Relaxed structures: Nb2AuC

In Nb2AuC, every Au atom was replaced by Ge, Ag or In. Each began in the structure of Nb2AuC, and the atoms and the lattice relaxed within its symmetry.

Nb2AuC (P63/mmc), relaxed in LDA (GPAW):
{"group": "P6_3/mmc", "cell": {"a": 3.11, "c": 13.665}, "sites": [["Au", "2c", "1/3", "2/3", 0.25], ["C", "2a", 0, 0, 0], ["Nb", "4f", "1/3", "2/3", 0.5858]]}

Nb2AuC (P63/mmc), relaxed in TPSS (VASP):
{"group": "P6_3/mmc", "cell": {"a": 3.164, "c": 13.936}, "sites": [["Au", "2c", "1/3", "2/3", 0.25], ["C", "2a", 0, 0, 0], ["Nb", "4f", "1/3", "2/3", 0.5865]]}

Nb2AuC (P63/mmc), relaxed in MS-PBEl (VASP):
{"group": "P6_3/mmc", "cell": {"a": 3.147, "c": 13.801}, "sites": [["Au", "2c", "1/3", "2/3", 0.25], ["C", "2a", 0, 0, 0], ["Nb", "4f", "1/3", "2/3", 0.5861]]}

Nb2GeC (P63/mmc), relaxed in LDA (GPAW):
{"group": "P6_3/mmc", "cell": {"a": 3.191, "c": 12.456}, "sites": [["C", "2a", 0, 0, 0], ["Ge", "2c", "1/3", "2/3", 0.25], ["Nb", "4f", "1/3", "2/3", 0.5926]]}

Nb2GeC (P63/mmc), relaxed in TPSS (VASP):
{"group": "P6_3/mmc", "cell": {"a": 3.254, "c": 12.653}, "sites": [["C", "2a", 0, 0, 0], ["Ge", "2c", "1/3", "2/3", 0.25], ["Nb", "4f", "1/3", "2/3", 0.5934]]}

Nb2GeC (P63/mmc), relaxed in MS-PBEl (VASP):
{"group": "P6_3/mmc", "cell": {"a": 3.241, "c": 12.543}, "sites": [["C", "2a", 0, 0, 0], ["Ge", "2c", "1/3", "2/3", 0.25], ["Nb", "4f", "1/3", "2/3", 0.5925]]}

Nb2GeC (P63/mmc), relaxed in HSE06 (our DFT code):
{"group": "P6_3/mmc", "cell": {"a": 3.235, "c": 12.485}, "sites": [["C", "2a", 0, 0, 0], ["Ge", "2c", "1/3", "2/3", 0.25], ["Nb", "4f", "1/3", "2/3", 0.5922]]}

Nb2AgC (P63/mmc), relaxed in r2SCAN (our DFT code):
{"group": "P6_3/mmc", "cell": {"a": 3.123, "c": 14.383}, "sites": [["Ag", "2c", "1/3", "2/3", 0.25], ["C", "2a", 0, 0, 0], ["Nb", "4f", "1/3", "2/3", 0.5833]]}

Nb2AgC (P63/mmc), relaxed in PBEsol (our DFT code):
{"group": "P6_3/mmc", "cell": {"a": 3.101, "c": 14.209}, "sites": [["Ag", "2c", "1/3", "2/3", 0.25], ["C", "2a", 0, 0, 0], ["Nb", "4f", "1/3", "2/3", 0.5839]]}

Nb2AgC (P63/mmc), relaxed in LDA (GPAW):
{"group": "P6_3/mmc", "cell": {"a": 3.078, "c": 14.01}, "sites": [["Ag", "2c", "1/3", "2/3", 0.25], ["C", "2a", 0, 0, 0], ["Nb", "4f", "1/3", "2/3", 0.5843]]}

Nb2AgC (P63/mmc), relaxed in TPSS (VASP):
{"group": "P6_3/mmc", "cell": {"a": 3.133, "c": 14.362}, "sites": [["Ag", "2c", "1/3", "2/3", 0.25], ["C", "2a", 0, 0, 0], ["Nb", "4f", "1/3", "2/3", 0.5845]]}

Nb2AgC (P63/mmc), relaxed in MS-PBEl (VASP):
{"group": "P6_3/mmc", "cell": {"a": 3.117, "c": 14.323}, "sites": [["Ag", "2c", "1/3", "2/3", 0.25], ["C", "2a", 0, 0, 0], ["Nb", "4f", "1/3", "2/3", 0.5834]]}

Nb2AgC (P63/mmc), relaxed in HSE06 (our DFT code):
{"group": "P6_3/mmc", "cell": {"a": 3.11, "c": 14.447}, "sites": [["Ag", "2c", "1/3", "2/3", 0.25], ["C", "2a", 0, 0, 0], ["Nb", "4f", "1/3", "2/3", 0.5819]]}

Nb2InC (P63/mmc), relaxed in LDA (GPAW):
{"group": "P6_3/mmc", "cell": {"a": 3.133, "c": 14.171}, "sites": [["C", "2a", 0, 0, 0], ["In", "2c", "1/3", "2/3", 0.25], ["Nb", "4f", "1/3", "2/3", 0.5828]]}

Nb2InC (P63/mmc), relaxed in TPSS (VASP):
{"group": "P6_3/mmc", "cell": {"a": 3.189, "c": 14.464}, "sites": [["C", "2a", 0, 0, 0], ["In", "2c", "1/3", "2/3", 0.25], ["Nb", "4f", "1/3", "2/3", 0.5834]]}

Nb2InC (P63/mmc), relaxed in MS-PBEl (VASP):
{"group": "P6_3/mmc", "cell": {"a": 3.174, "c": 14.425}, "sites": [["C", "2a", 0, 0, 0], ["In", "2c", "1/3", "2/3", 0.25], ["Nb", "4f", "1/3", "2/3", 0.5822]]}

Nb2InC (P63/mmc), relaxed in HSE06 (our DFT code):
{"group": "P6_3/mmc", "cell": {"a": 3.171, "c": 14.357}, "sites": [["C", "2a", 0, 0, 0], ["In", "2c", "1/3", "2/3", 0.25], ["Nb", "4f", "1/3", "2/3", 0.5819]]}

Nb2GeC (P63/mmc), held on the lattice of Nb2AuC, relaxed in r2SCAN (our DFT code):
{"group": "P6_3/mmc", "cell": {"a": 3.162, "c": 13.837}, "sites": [["C", "2a", 0, 0, 0], ["Ge", "2c", "1/3", "2/3", 0.25], ["Nb", "4f", "1/3", "2/3", 0.5896]]}

Nb2GeC (P63/mmc), held on the lattice of Nb2AuC, relaxed in PBEsol (our DFT code):
{"group": "P6_3/mmc", "cell": {"a": 3.131, "c": 13.782}, "sites": [["C", "2a", 0, 0, 0], ["Ge", "2c", "1/3", "2/3", 0.25], ["Nb", "4f", "1/3", "2/3", 0.5897]]}

Nb2GeC (P63/mmc), held on the lattice of Nb2AuC, relaxed in LDA (GPAW):
{"group": "P6_3/mmc", "cell": {"a": 3.11, "c": 13.665}, "sites": [["C", "2a", 0, 0, 0], ["Ge", "2c", "1/3", "2/3", 0.25], ["Nb", "4f", "1/3", "2/3", 0.5895]]}

Nb2GeC (P63/mmc), held on the lattice of Nb2AuC, relaxed in TPSS (VASP):
{"group": "P6_3/mmc", "cell": {"a": 3.164, "c": 13.937}, "sites": [["C", "2a", 0, 0, 0], ["Ge", "2c", "1/3", "2/3", 0.25], ["Nb", "4f", "1/3", "2/3", 0.5906]]}

Nb2GeC (P63/mmc), held on the lattice of Nb2AuC, relaxed in MS-PBEl (VASP):
{"group": "P6_3/mmc", "cell": {"a": 3.147, "c": 13.801}, "sites": [["C", "2a", 0, 0, 0], ["Ge", "2c", "1/3", "2/3", 0.25], ["Nb", "4f", "1/3", "2/3", 0.5896]]}

Nb2GeC (P63/mmc), held on the lattice of Nb2AuC, relaxed in HSE06 (our DFT code):
{"group": "P6_3/mmc", "cell": {"a": 3.135, "c": 13.901}, "sites": [["C", "2a", 0, 0, 0], ["Ge", "2c", "1/3", "2/3", 0.25], ["Nb", "4f", "1/3", "2/3", 0.5883]]}
